Relaxed structures from a DFT study of gaseous InI; name: indium monoiodide

They can include metastable forms and fragments. An ion may have rearranged or come apart. Learned potentials proposed many of the starting structures.

The neutral form of InI (1 I and 1 In atoms, singlet), relaxed in ωB97X-D3(BJ):
2
pbc="F F F"
In 0.837 1.045 0.167
I -0.837 -1.045 -0.167

The cation of InI (1 I and 1 In atoms, charge +1, doublet), relaxed in ωB97X-D3(BJ):
2
pbc="F F F"
In 0.827 0.999 0.168
I -0.827 -0.999 -0.168

The anion of InI (1 I and 1 In atoms, charge -1, doublet), relaxed in ωB97X-D3(BJ):
2
pbc="F F F"
In 0.915 1.091 0.16
I -0.915 -1.091 -0.16
